Relaxed point defects in Lu2O2Te (Pnma)

Each is one defect in a periodic cell, named by the atoms that it adds and removes. Nearby atoms may have rearranged, and its site needn't be the most stable one. Unless it was free, the lattice is the bulk crystal's, which may come from another functional.

Te in place of one Lu atom (Lu31O32Te17, charge -5), loosely relaxed in r2SCAN:
80
Lattice="0 7.9925 -7.5269 0 -7.9925 -7.5269 -12.7218 0 0" pbc="T T T"
Lu -7.575 -0.926 -14.098
Te -9.013 1.312 -12.392
Lu -1.051 -0.963 -12.286
Lu -5.275 0.93 -12.287
O -6.311 -1.029 -12.234
O -0.206 0.968 -12.194
O -6.056 2.957 -12.205
Te -9.937 -1.633 -12.042
Lu -11.59 0.877 -10.575
Lu -11.782 -3.053 -10.373
O -6.537 -3.02 -10.4
Te -2.996 -2.983 -10.368
O -12.659 -1.04 -10.366
Lu -7.489 -0.945 -10.382
Lu -7.323 2.894 -10.391
O -12.364 3 -10.437
O -12.71 -4.998 -10.318
O -6.283 0.924 -10.333
Te -2.916 1.016 -10.294
O -6.328 4.951 -10.327
Te -2.88 4.978 -10.334
Lu -0.971 2.997 -8.663
O -6.233 -5.04 -8.553
Lu -1.085 -0.958 -8.557
O -0.051 1.005 -8.57
O -0.023 4.955 -8.553
Te -9.289 -3.096 -8.466
Lu -5.38 -3.025 -8.507
O -6.331 -1.049 -8.488
Te -9.281 0.992 -8.471
O -6.252 2.944 -8.451
O -6.342 6.952 -8.495
O -0.116 -2.926 -8.444
Lu -5.35 0.931 -8.388
Lu -5.375 4.98 -8.393
Lu -0.954 -5.043 -8.347
Te -9.287 4.994 -8.345
O -0.092 3.006 -6.653
O -6.384 -7.017 -6.624
Lu -7.388 -5.029 -6.586
Te -3.401 -5.038 -6.592
O -12.573 -4.795 -6.574
O -6.398 -3.043 -6.601
Lu -11.68 -2.865 -6.565
Lu -7.52 -1.124 -6.592
Te -3.511 -1.029 -6.595
O -0.068 -0.925 -6.629
O -6.593 0.92 -6.566
Lu -11.803 1.069 -6.592
Lu -7.502 2.953 -6.64
Te -3.517 2.977 -6.628
O -6.59 4.978 -6.557
O -0.105 6.777 -6.611
Te -3.524 6.959 -6.62
Lu -11.775 4.961 -6.548
Te -10.037 -0.507 -4.904
Lu -0.881 -5.038 -4.767
Lu -5.42 0.938 -4.75
Te -9.892 2.933 -4.775
Lu -5.291 -3.014 -4.726
O -0.091 -2.921 -4.703
O -6.356 -1.063 -4.699
Lu -1.091 -0.985 -4.654
O -0.27 1.037 -4.735
O -6.37 2.947 -4.707
Lu -1.182 2.997 -4.657
O -0.252 4.927 -4.694
Lu -5.425 4.959 -4.747
Te -9.058 -3.471 -4.513
Lu -11.591 -2.918 -2.893
O -6.5 0.926 -2.891
Te -3.019 0.971 -2.898
Lu -7.542 -1.122 -2.829
O -12.615 -0.982 -2.821
Lu -11.761 1.031 -2.815
Lu -7.496 2.918 -2.803
Te -9.275 0.945 -1.113
Lu -5.374 0.922 -0.982
O -0.258 0.985 -1.049
Lu -1.022 -0.975 -0.939

Te in place of one Lu atom (Lu31O32Te17, charge -2, atomic moments summing to 0.6 μB), loosely relaxed in r2SCAN:
80
Lattice="0 7.9925 -7.5269 0 -7.9925 -7.5269 -12.7218 0 0" pbc="T T T"
Te -3.48 -0.995 -14.107
Lu -11.715 0.974 -14.071
Te -9.79 -1.271 -12.52
O -0.301 0.974 -12.456
Lu -5.308 -2.955 -12.258
Lu -5.3 1.02 -12.267
O -6.295 -0.954 -12.23
Lu -1.021 -0.964 -12.156
Lu -1.017 2.914 -12.155
Lu -11.713 -3 -10.385
O -6.442 -2.949 -10.38
Lu -7.423 -0.949 -10.358
Te -9.928 0.966 -10.419
Te -2.941 0.982 -10.362
Lu -7.424 2.987 -10.36
Lu -11.714 4.953 -10.383
Lu -7.414 -4.958 -10.327
Te -2.942 -3.036 -10.341
O -12.68 -1.138 -10.347
O -6.408 1.021 -10.348
O -12.676 3.088 -10.345
Te -2.939 4.998 -10.34
Lu -1.066 -0.99 -8.569
Lu -1.063 2.937 -8.567
Lu -5.289 -6.967 -8.459
O -6.203 -4.96 -8.522
Lu -1.046 -5.015 -8.477
Lu -5.309 -2.953 -8.454
O -0.098 -3.041 -8.457
Te -9.255 -2.908 -8.513
O -6.272 -0.961 -8.493
O -6.268 3.003 -8.495
Te -9.255 4.939 -8.518
Lu -5.311 4.996 -8.455
O -0.1 4.988 -8.455
Lu -1.049 6.962 -8.477
Lu -5.297 1.018 -8.426
O -0.402 0.973 -8.237
Te -9.32 1.033 -7.722
Lu -7.378 -4.973 -6.664
Lu -7.378 7.023 -6.665
O -6.47 -6.968 -6.594
O -12.636 -4.994 -6.631
Te -3.477 -4.978 -6.577
Lu -11.738 -2.991 -6.582
O -6.475 -2.985 -6.573
O -0.019 -1.06 -6.577
Lu -7.378 -0.99 -6.574
Te -3.507 -0.997 -6.582
Lu -7.375 3.038 -6.579
Te -3.505 3.019 -6.587
O -0.014 3.004 -6.575
Lu -11.739 4.943 -6.581
O -6.475 5.032 -6.575
O -12.643 6.942 -6.631
Lu -11.932 0.972 -6.533
O -6.438 1.022 -6.534
Te -9.787 -4.748 -4.976
O -6.292 -4.994 -4.702
Lu -5.309 -2.993 -4.731
O -0.156 -3.007 -4.739
Lu -1.119 -1.067 -4.656
Te -9.835 -1.011 -4.655
O -6.269 -0.988 -4.661
Lu -5.293 1.025 -4.711
O -0.258 0.973 -4.665
O -6.269 3.036 -4.664
Lu -1.118 3.014 -4.657
O -0.159 4.956 -4.739
Te -9.832 2.992 -4.65
O -6.446 -2.999 -2.853
Lu -11.707 0.977 -2.864
O -12.633 -1.02 -2.806
Lu -7.415 -0.988 -2.797
O -6.441 1.025 -2.845
Te -2.917 0.984 -2.793
O -12.632 2.972 -2.807
O -6.201 -0.985 -0.995
Te -9.239 1.013 -0.972
O -0.081 0.973 -0.929

Te in place of one Lu atom (Lu31O32Te17, charge -4, atomic moments summing to 0.6 μB), loosely relaxed in r2SCAN:
80
Lattice="0 7.9925 -7.5269 0 -7.9925 -7.5269 -12.7218 0 0" pbc="T T T"
Lu -7.524 -0.959 -14.142
Te -9.206 1.387 -12.357
Lu -1.046 -0.96 -12.28
Lu -5.29 0.931 -12.28
O -6.336 -1.021 -12.234
O -0.227 0.981 -12.168
O -6.15 2.933 -12.217
Te -9.857 -1.564 -12.128
Lu -11.649 0.924 -10.514
Lu -11.74 -3.026 -10.376
O -6.506 -3.027 -10.396
Te -2.969 -2.987 -10.369
O -12.632 -1.027 -10.359
Lu -7.467 -0.984 -10.351
Lu -7.359 2.898 -10.363
O -12.408 3.013 -10.415
O -12.67 -4.975 -10.316
O -6.328 0.928 -10.334
Te -2.929 1.01 -10.295
O -6.36 4.934 -10.339
Te -2.896 4.983 -10.344
O -6.221 -5.051 -8.555
Lu -1 3.006 -8.632
Te -9.275 -3.077 -8.498
Lu -5.349 -3.04 -8.492
O -0.096 -2.919 -8.462
O -6.303 -1.057 -8.483
Lu -1.081 -0.963 -8.55
Te -9.287 0.965 -8.452
O -0.07 1.013 -8.536
O -6.249 2.941 -8.46
O -0.044 4.963 -8.543
O -6.307 6.943 -8.508
Lu -0.975 -5.022 -8.372
Lu -5.338 0.932 -8.398
Te -9.276 4.982 -8.398
Lu -5.352 4.963 -8.412
O -6.405 -7.035 -6.624
Lu -7.399 -5.063 -6.635
Te -3.435 -5.048 -6.59
O -12.623 -4.78 -6.579
O -6.423 -3.066 -6.613
Lu -11.694 -2.878 -6.571
Lu -7.505 -1.121 -6.606
Te -3.507 -1.043 -6.591
O -0.051 -0.926 -6.62
O -6.58 0.919 -6.572
Lu -11.784 1.059 -6.57
Lu -7.484 2.949 -6.637
Te -3.507 2.977 -6.616
O -0.066 3.006 -6.64
Lu -11.77 4.971 -6.569
O -6.573 4.977 -6.569
O -0.101 6.787 -6.609
Te -3.529 6.96 -6.6
Lu -0.917 -5.028 -4.762
Te -9.999 -0.58 -4.804
Lu -5.397 0.93 -4.761
Te -9.873 2.979 -4.773
Lu -5.405 4.964 -4.752
Lu -5.314 -3.047 -4.738
O -0.099 -2.916 -4.7
O -6.355 -1.08 -4.71
O -0.24 1.04 -4.719
O -6.346 2.946 -4.714
O -0.201 4.942 -4.694
Te -9.158 -3.574 -4.643
Lu -1.093 -0.976 -4.647
Lu -1.152 3.01 -4.648
Lu -11.622 -2.915 -2.881
O -6.472 0.917 -2.894
Te -3.001 0.982 -2.901
Lu -7.506 -1.104 -2.827
O -12.623 -0.976 -2.809
Lu -11.754 1.037 -2.792
Lu -7.47 2.912 -2.815
Te -9.247 0.95 -1.089
Lu -5.342 0.922 -0.978
O -0.265 1.003 -1.047
Lu -1.035 -0.956 -0.931

Lu in place of one O atom (Lu33O31Te16, charge +1, atomic moments summing to 1.4 μB), loosely relaxed in r2SCAN:
80
Lattice="0 7.9925 -7.5269 0 -7.9925 -7.5269 -12.7218 0 0" pbc="T T T"
Te -3.463 -1.009 -14.079
Lu -11.707 0.997 -14.082
O -6.519 1 -14.041
Lu -5.112 1.001 -12.31
Lu -5.312 -2.961 -12.242
Te -9.883 -1.187 -12.243
Lu -1.051 -1.007 -12.18
O -6.372 -0.905 -12.178
Lu -8.044 1 -12.183
O -0.126 0.997 -12.232
O -6.372 2.907 -12.18
Lu -1.052 3.001 -12.179
Lu -11.684 -3.014 -10.366
Lu -11.682 0.997 -10.362
O -12.587 -5.007 -10.318
Lu -7.375 -5.001 -10.323
O -6.364 -3.024 -10.342
Te -2.874 -2.994 -10.342
O -12.586 -1.003 -10.316
Te -2.882 0.997 -10.293
O -12.586 2.998 -10.316
Te -2.874 4.989 -10.341
Lu -7.422 -1.131 -10.205
Lu -7.42 3.132 -10.205
Te -9.192 0.998 -8.57
O -6.182 -4.987 -8.492
Lu -1.049 -5.004 -8.494
Te -9.252 -2.999 -8.461
O -6.175 -0.982 -8.464
Lu -1.04 -0.997 -8.481
O -6.175 2.983 -8.463
Lu -1.039 2.993 -8.48
Te -9.251 5.001 -8.464
Te -9.245 -6.995 -8.419
Lu -5.303 -6.992 -8.404
O -0.067 -6.995 -8.444
Lu -5.235 -2.99 -8.418
O -0.081 -3.003 -8.441
Lu -5.257 1 -8.372
O -0.051 0.997 -8.441
Lu -5.235 4.991 -8.418
O -0.08 4.998 -8.442
Lu -7.428 -4.903 -6.709
Lu -7.428 6.903 -6.709
O -12.671 -5 -6.592
Te -3.462 -4.984 -6.553
Lu -11.703 -2.991 -6.553
O -6.448 -2.975 -6.562
O -12.644 -0.993 -6.594
Lu -7.394 -0.99 -6.595
Te -3.451 -1.005 -6.554
O -12.643 2.988 -6.594
Lu -7.395 2.992 -6.595
Te -3.451 3.002 -6.556
Lu -11.7 4.986 -6.553
O -6.448 4.976 -6.561
O -12.671 6.994 -6.592
Lu -11.653 0.997 -6.549
O -6.49 1 -6.538
Te -9.883 -4.807 -4.714
Lu -5.312 -3.03 -4.715
O -0.142 -2.99 -4.714
Te -9.811 -0.979 -4.707
O -6.263 -1.008 -4.678
Lu -1.052 -0.99 -4.662
Lu -5.295 1.001 -4.713
O -0.118 0.998 -4.718
Te -9.813 2.973 -4.707
O -6.264 3.009 -4.678
Lu -1.052 2.986 -4.663
O -0.14 4.984 -4.713
Lu -11.651 0.998 -2.853
Lu -11.684 -2.984 -2.84
O -6.362 -2.967 -2.816
O -12.587 -0.99 -2.792
Lu -7.374 -0.99 -2.797
O -6.423 1.001 -2.828
Te -2.894 0.998 -2.782
O -6.183 -1.005 -0.965
Lu -1.048 -0.993 -0.968

Lu in place of one O atom (Lu33O31Te16, charge +3), loosely relaxed in r2SCAN:
80
Lattice="0 7.9925 -7.5269 0 -7.9925 -7.5269 -12.7218 0 0" pbc="T T T"
Te -3.497 -1 -14.061
Lu -11.724 0.998 -14.09
O -6.664 0.999 -14.022
Lu -5.076 0.998 -12.33
Lu -5.296 -2.982 -12.24
Te -9.863 -1.124 -12.249
Lu -1.051 -1.009 -12.178
O -6.463 -0.829 -12.163
Lu -7.976 1.001 -12.193
O -0.133 0.998 -12.229
O -6.465 2.828 -12.163
Lu -1.05 3.005 -12.178
Lu -11.695 -3.028 -10.359
Lu -11.7 0.998 -10.352
O -12.592 -5.009 -10.315
O -6.361 -3.018 -10.342
Te -2.869 -2.998 -10.348
O -12.579 -1.007 -10.321
Te -2.902 0.999 -10.306
O -12.578 3.004 -10.321
Te -2.869 4.993 -10.348
Lu -7.424 -1.183 -10.146
Lu -7.423 3.182 -10.144
Te -9.179 1.001 -8.573
O -6.175 -4.981 -8.5
Lu -1.055 -5.005 -8.495
Te -9.255 -3.001 -8.463
O -6.156 -0.973 -8.471
Lu -1.043 -1.001 -8.487
O -6.156 2.972 -8.47
Lu -1.043 2.998 -8.487
Te -9.254 4.996 -8.464
Te -9.249 -6.993 -8.447
Lu -5.297 -6.993 -8.422
O -0.076 -6.994 -8.445
Lu -5.188 -2.983 -8.416
O -0.084 -3.003 -8.444
O -0.069 0.998 -8.446
Lu -5.187 4.981 -8.417
O -0.084 5 -8.444
Lu -5.201 0.999 -8.318
Lu -7.431 -4.844 -6.792
Lu -7.429 6.844 -6.792
O -12.675 -4.994 -6.588
Lu -11.717 -2.977 -6.559
O -6.442 -2.978 -6.56
O -12.654 -0.992 -6.596
Lu -7.381 -0.976 -6.581
Te -3.45 -1.012 -6.55
Lu -11.673 0.998 -6.551
O -12.654 2.989 -6.596
Lu -7.382 2.975 -6.581
Te -3.449 3.009 -6.55
Lu -11.717 4.973 -6.559
O -6.442 4.976 -6.56
O -12.675 6.99 -6.588
Te -3.497 -4.993 -6.533
O -6.464 0.999 -6.525
Te -9.864 -4.867 -4.723
Lu -5.296 -3.013 -4.713
O -0.126 -2.989 -4.709
Te -9.799 -0.994 -4.716
O -6.238 -1.013 -4.673
Lu -1.053 -0.988 -4.66
Lu -5.259 0.999 -4.699
O -0.12 0.998 -4.715
Te -9.801 2.991 -4.718
O -6.239 3.011 -4.674
Lu -1.053 2.985 -4.66
O -0.126 4.985 -4.709
Lu -11.656 0.999 -2.852
Lu -11.694 -2.968 -2.832
O -6.361 -2.976 -2.815
O -12.592 -0.986 -2.788
Lu -7.374 -0.978 -2.816
O -6.406 1 -2.825
Te -2.895 0.999 -2.761
Lu -7.375 2.977 -2.816
O -6.174 -1.012 -0.973
Lu -1.055 -0.99 -0.968

Lu in place of one O atom (Lu33O31Te16, charge +5), loosely relaxed in r2SCAN:
80
Lattice="0 7.9925 -7.5269 0 -7.9925 -7.5269 -12.7218 0 0" pbc="T T T"
Te -3.528 -1.019 -14.061
Lu -11.75 0.996 -14.102
O -6.69 1 -13.99
Lu -5.004 1.002 -12.387
Te -9.866 -1.185 -12.312
Lu -1.063 -1.012 -12.182
O -0.153 0.997 -12.239
Lu -1.064 3.006 -12.183
Lu -8.065 0.999 -12.088
O -6.506 -0.504 -11.806
O -6.506 2.505 -11.803
O -6.319 -3.103 -10.387
Lu -11.703 -3.026 -10.374
Lu -11.698 0.998 -10.394
O -12.581 -5.011 -10.321
Te -2.85 -2.999 -10.316
O -12.572 -1.002 -10.342
Te -2.941 0.998 -10.272
O -12.572 2.998 -10.342
Te -2.853 4.992 -10.316
Lu -7.506 -1.42 -10.128
Lu -7.508 3.422 -10.128
Te -8.99 1.005 -8.903
Te -9.244 -6.99 -8.454
O -0.08 -6.996 -8.457
O -6.189 -4.99 -8.506
Lu -1.053 -5.002 -8.507
O -0.078 -2.995 -8.456
O -6.173 -0.982 -8.523
Lu -1.014 -0.993 -8.499
O -12.717 0.998 -8.462
O -6.175 2.985 -8.523
Lu -1.014 2.989 -8.499
O -0.077 4.99 -8.456
Lu -5.29 -6.993 -8.439
Te -9.287 -3.069 -8.427
Lu -5.174 -3.006 -8.417
Lu -5.174 5.007 -8.416
Te -9.286 5.062 -8.432
Lu -5.181 1.002 -8.225
Lu -7.439 -4.884 -6.812
Lu -7.439 6.884 -6.812
O -12.703 -4.994 -6.592
Lu -11.745 -2.978 -6.556
O -12.67 -0.983 -6.591
Lu -7.369 -1.01 -6.587
Te -3.45 -0.994 -6.564
O -12.669 2.977 -6.591
Lu -7.371 3.012 -6.586
Te -3.45 2.991 -6.567
Lu -11.744 4.972 -6.557
O -12.704 6.987 -6.592
Te -3.527 -4.97 -6.535
O -6.426 -3.029 -6.497
Lu -11.68 0.997 -6.525
O -6.498 1.001 -6.541
O -6.426 5.029 -6.497
Te -9.865 -4.808 -4.783
Te -9.789 -0.975 -4.773
Te -9.789 2.971 -4.771
O -0.147 -2.987 -4.71
Lu -5.178 -2.856 -4.719
O -6.235 -0.969 -4.698
Lu -5.246 1 -4.708
O -0.118 0.997 -4.718
O -6.235 2.969 -4.698
Lu -5.177 4.856 -4.719
O -0.147 4.981 -4.71
Lu -1.057 -0.984 -4.65
Lu -1.056 2.978 -4.649
O -6.32 -2.888 -2.86
Lu -11.703 -2.972 -2.847
O -12.581 -0.987 -2.794
Lu -7.389 -0.931 -2.833
Lu -11.655 0.997 -2.849
O -6.39 1.001 -2.833
Te -2.898 0.997 -2.764
Lu -7.389 2.933 -2.832
O -6.191 -1.001 -0.979
Lu -1.054 -0.996 -0.981

Lu in place of one O atom (Lu33O31Te16, charge -1), loosely relaxed in r2SCAN:
80
Lattice="0 7.9925 -7.5269 0 -7.9925 -7.5269 -12.7218 0 0" pbc="T T T"
Te -3.47 -0.991 -14.1
Lu -11.691 1 -14.083
Lu -5.326 -2.914 -12.285
Te -9.854 -1.224 -12.255
O -6.395 -0.879 -12.286
Lu -5.109 1.008 -12.26
O -6.395 2.874 -12.289
Lu -1.061 -1.002 -12.192
Lu -8.052 0.998 -12.245
O -0.125 0.999 -12.247
Lu -1.055 3 -12.193
Lu -11.664 -3.002 -10.394
O -6.364 -3.008 -10.38
Te -2.877 -2.995 -10.359
Lu -11.652 0.999 -10.39
O -6.453 0.993 -10.436
O -12.579 -5.003 -10.333
Lu -7.43 -1.082 -10.262
O -12.572 -0.998 -10.335
Te -2.842 1 -10.314
O -12.574 2.995 -10.334
Lu -7.443 3.077 -10.257
Lu -5.296 -6.993 -8.456
O -0.055 -6.994 -8.457
O -6.175 -5.003 -8.537
Lu -1.038 -4.997 -8.508
Te -9.258 -2.988 -8.495
Lu -5.26 -2.994 -8.45
O -0.078 -3.001 -8.455
O -6.196 -1.006 -8.471
Lu -1.025 -0.995 -8.5
Te -9.237 1.001 -8.519
Lu -5.321 0.995 -8.513
O -0.04 0.999 -8.457
O -6.2 2.996 -8.477
Lu -1.027 2.991 -8.499
Te -9.262 4.993 -8.488
Lu -5.262 4.985 -8.464
O -0.082 5.001 -8.459
Te -9.205 -6.999 -8.402
Lu -7.472 -4.899 -6.745
Lu -7.445 6.898 -6.739
O -12.664 -4.999 -6.607
Te -3.465 -5.003 -6.575
Lu -11.692 -2.994 -6.56
O -6.44 -2.97 -6.599
O -12.642 -0.99 -6.605
Lu -7.387 -0.992 -6.62
Te -3.446 -0.997 -6.583
Lu -11.656 1.001 -6.551
O -6.475 1.001 -6.577
O -12.645 2.988 -6.603
Lu -7.382 2.995 -6.619
Te -3.444 2.999 -6.591
Lu -11.7 4.995 -6.557
O -6.423 4.968 -6.605
O -12.666 7 -6.605
Lu -5.334 -3.08 -4.761
Lu -5.296 1.001 -4.755
Te -9.865 -4.783 -4.727
O -0.156 -2.987 -4.73
Te -9.824 -0.972 -4.715
O -6.254 -1.012 -4.712
Lu -1.06 -0.991 -4.675
O -0.133 0.998 -4.724
Te -9.821 2.961 -4.725
O -6.251 3.014 -4.71
Lu -1.062 2.991 -4.672
O -0.158 4.986 -4.729
Lu -11.671 -2.99 -2.863
O -6.383 -2.994 -2.867
Lu -11.644 1 -2.866
O -6.444 1.001 -2.881
Te -2.882 -2.99 -2.838
O -12.589 -0.99 -2.806
Lu -7.367 -1.003 -2.842
Te -2.89 1 -2.804
Lu -7.367 3.009 -2.84
O -6.173 -1 -1.022
Lu -1.044 -0.992 -0.979

Lu in place of one O atom (Lu33O31Te16, charge -3), loosely relaxed in r2SCAN:
80
Lattice="0 7.9925 -7.5269 0 -7.9925 -7.5269 -12.7218 0 0" pbc="T T T"
O -12.654 -0.995 -14.115
Te -3.458 -1.019 -14.086
Lu -11.65 0.996 -14.078
O -6.559 0.997 -14.023
Lu -5.338 -2.92 -12.255
Lu -5.094 1.006 -12.281
Te -9.845 -1.255 -12.243
Lu -1.06 -0.976 -12.175
O -6.373 -0.897 -12.186
Lu -8.087 0.998 -12.161
O -0.084 0.999 -12.246
O -6.363 2.899 -12.171
Lu -1.071 2.978 -12.181
Lu -11.68 -3.007 -10.385
Lu -11.661 0.997 -10.382
O -12.596 -5.01 -10.321
Lu -7.371 -4.986 -10.327
O -6.34 -3.028 -10.33
Te -2.87 -2.985 -10.334
O -12.569 -1.016 -10.315
Te -2.802 1.003 -10.284
O -12.562 2.998 -10.316
Te -2.872 4.987 -10.343
Lu -7.388 -1.099 -10.213
Lu -7.402 3.107 -10.208
Te -9.17 1.018 -8.597
O -6.213 -4.99 -8.489
Lu -1.041 -4.991 -8.481
Te -9.262 -2.982 -8.489
Lu -1.038 -0.978 -8.48
Lu -1.035 2.976 -8.486
Te -9.256 4.976 -8.489
O -0.071 -6.994 -8.438
Lu -5.255 -3.017 -8.402
O -0.075 -3.004 -8.439
O -6.16 -1.001 -8.432
Lu -5.229 0.989 -8.425
O -0.014 0.996 -8.426
O -6.148 2.984 -8.445
Lu -5.252 5.007 -8.415
O -0.08 4.997 -8.435
Lu -5.359 -6.987 -8.341
Lu -7.525 -4.928 -6.684
Lu -7.507 6.924 -6.681
O -12.648 -5.01 -6.587
Te -3.46 -4.977 -6.563
O -6.469 -2.986 -6.561
O -12.642 -0.989 -6.587
Lu -7.402 -0.988 -6.603
O -12.641 2.986 -6.589
Lu -7.393 2.998 -6.607
Te -3.439 3.019 -6.551
O -6.445 4.982 -6.573
Lu -11.684 -3.002 -6.546
Te -3.448 -1.019 -6.538
Lu -11.637 0.995 -6.541
O -6.493 1.002 -6.541
Lu -11.68 4.992 -6.549
Te -9.85 -4.749 -4.701
Lu -5.341 -3.064 -4.733
O -0.15 -2.993 -4.713
Te -9.833 -0.977 -4.701
O -6.274 -1.008 -4.685
Lu -1.061 -1 -4.668
Lu -5.316 1.004 -4.726
O -0.138 0.997 -4.722
Te -9.829 2.968 -4.722
O -6.268 3.016 -4.686
Lu -1.06 2.992 -4.666
O -0.16 4.987 -4.724
Lu -11.679 -2.995 -2.855
Lu -11.655 0.996 -2.859
O -6.351 -2.963 -2.818
O -12.595 -0.992 -2.792
Lu -7.371 -0.995 -2.794
O -6.438 1.003 -2.836
Te -2.907 1.002 -2.764
O -6.202 -1.008 -0.967
Lu -1.038 -0.996 -0.958
Te -9.258 1.01 -0.95

Lu in place of one O atom (Lu33O31Te16, charge +2, atomic moments summing to 0.8 μB), loosely relaxed in r2SCAN:
80
Lattice="0 7.9925 -7.5269 0 -7.9925 -7.5269 -12.7218 0 0" pbc="T T T"
Te -3.48 -1.003 -14.073
Lu -11.714 0.998 -14.086
O -6.603 1.002 -14.029
Lu -5.096 0.999 -12.326
Lu -5.304 -2.967 -12.242
Te -9.878 -1.155 -12.244
Lu -1.054 -1.007 -12.178
O -6.405 -0.874 -12.17
Lu -8.024 1.001 -12.175
O -0.129 0.998 -12.231
O -6.407 2.872 -12.171
Lu -1.053 3.003 -12.178
Lu -11.685 -3.018 -10.363
Lu -11.691 0.997 -10.356
O -12.586 -5.008 -10.318
Lu -7.371 -5.012 -10.332
O -6.362 -3.027 -10.344
Te -2.873 -2.998 -10.345
O -12.585 -1.005 -10.318
Te -2.895 0.998 -10.303
O -12.583 3 -10.319
Te -2.875 4.993 -10.344
Lu -7.431 -1.173 -10.175
Lu -7.436 3.168 -10.176
Te -9.187 0.998 -8.578
O -6.178 -4.982 -8.494
Lu -1.05 -5.005 -8.496
Te -9.251 -2.998 -8.465
O -6.167 -0.974 -8.474
Lu -1.042 -1.001 -8.483
O -6.17 2.973 -8.474
Lu -1.042 2.997 -8.485
Te -9.253 4.999 -8.465
Te -9.246 -6.994 -8.434
Lu -5.305 -6.993 -8.403
O -0.068 -6.994 -8.446
Lu -5.21 -2.987 -8.416
O -0.08 -3.003 -8.444
O -0.063 0.998 -8.443
Lu -5.215 4.986 -8.417
O -0.08 4.999 -8.444
Lu -5.225 1 -8.342
Lu -7.428 -4.876 -6.744
Lu -7.431 6.88 -6.74
O -12.675 -4.997 -6.59
Lu -11.707 -2.986 -6.556
O -6.447 -2.975 -6.559
O -12.649 -0.993 -6.594
Lu -7.385 -0.981 -6.588
Te -3.451 -1.006 -6.554
Lu -11.665 0.998 -6.551
O -12.649 2.989 -6.595
Lu -7.386 2.981 -6.588
Te -3.451 3.006 -6.554
Lu -11.707 4.981 -6.557
O -6.449 4.975 -6.559
O -12.673 6.993 -6.59
Te -3.479 -4.99 -6.546
O -6.472 1 -6.531
Te -9.878 -4.839 -4.725
Lu -5.306 -3.027 -4.713
O -0.131 -2.991 -4.711
Te -9.801 -0.976 -4.715
O -6.249 -1.008 -4.676
Lu -1.053 -0.99 -4.66
Lu -5.272 1 -4.703
O -0.118 0.998 -4.717
Te -9.802 2.973 -4.714
O -6.25 3.008 -4.676
Lu -1.052 2.986 -4.66
O -0.131 4.986 -4.71
Lu -11.651 0.998 -2.852
Lu -11.684 -2.979 -2.836
O -6.366 -2.966 -2.817
O -12.586 -0.989 -2.791
Lu -7.372 -0.981 -2.805
O -6.41 1 -2.823
Te -2.894 0.998 -2.767
O -6.18 -1.008 -0.966
Lu -1.05 -0.992 -0.97

Lu in place of one O atom (Lu33O31Te16, charge +4, atomic moments summing to 0.5 μB), relaxed in r2SCAN:
80
Lattice="0 7.9925 -7.5269 0 -7.9925 -7.5269 -12.7218 0 0" pbc="T T T"
Te -3.499 -1.026 -14.084
Lu -11.734 0.998 -14.091
O -6.633 0.999 -14.047
Lu -4.988 0.999 -12.43
Te -9.864 -1.151 -12.275
Lu -1.056 -1.011 -12.179
Lu -7.974 0.999 -12.167
O -0.148 0.998 -12.231
Lu -1.056 3.007 -12.18
O -6.473 -0.677 -12.037
O -6.473 2.675 -12.037
Lu -11.694 -3.023 -10.369
O -6.365 -3.034 -10.356
Lu -11.695 0.998 -10.372
O -12.58 -5.008 -10.322
Te -2.869 -3.002 -10.335
O -12.578 -1.004 -10.331
Te -2.947 0.996 -10.296
O -12.578 3.001 -10.331
Te -2.869 4.996 -10.335
Lu -7.486 -1.271 -10.122
Lu -7.486 3.27 -10.122
Te -9.151 0.999 -8.634
O -0.068 -6.994 -8.451
O -6.172 -4.975 -8.513
Lu -1.043 -5.005 -8.506
O -0.077 -2.999 -8.452
O -6.167 -0.956 -8.493
Lu -1.036 -1 -8.495
O -0.057 0.998 -8.459
O -6.167 2.956 -8.493
Lu -1.036 2.997 -8.496
O -0.077 4.996 -8.453
Te -9.239 -6.992 -8.44
Lu -5.295 -6.993 -8.443
Te -9.268 -3.027 -8.446
Lu -5.184 -2.981 -8.419
Te -9.267 5.026 -8.447
Lu -5.185 4.98 -8.419
Lu -5.169 0.999 -8.229
Lu -7.425 -4.867 -6.808
Lu -7.425 6.866 -6.807
O -12.686 -4.993 -6.589
Te -3.499 -4.965 -6.553
Lu -11.73 -2.976 -6.557
O -12.664 -0.989 -6.598
Lu -7.382 -0.99 -6.571
Lu -11.678 0.998 -6.552
O -12.664 2.985 -6.598
Lu -7.382 2.989 -6.571
Lu -11.73 4.972 -6.557
O -12.686 6.989 -6.589
O -6.437 -3.002 -6.533
Te -3.453 -1.01 -6.544
O -6.478 0.999 -6.509
Te -3.454 3.012 -6.544
O -6.437 5 -6.534
Te -9.863 -4.841 -4.749
Lu -5.26 -2.963 -4.704
O -0.136 -2.987 -4.71
Te -9.8 -0.985 -4.732
O -6.236 -1.004 -4.671
Lu -1.051 -0.983 -4.655
Lu -5.255 0.999 -4.685
O -0.113 0.998 -4.717
Te -9.8 2.982 -4.734
O -6.236 3.003 -4.671
Lu -1.051 2.98 -4.655
Lu -5.261 4.961 -4.704
O -0.136 4.983 -4.709
Lu -11.647 0.998 -2.853
Lu -11.694 -2.972 -2.843
O -6.366 -2.959 -2.829
O -12.579 -0.987 -2.795
Lu -7.389 -0.966 -2.818
O -6.414 1 -2.827
Te -2.888 0.998 -2.76
Lu -7.389 2.965 -2.818
O -6.172 -1.017 -0.985
Lu -1.043 -0.991 -0.979
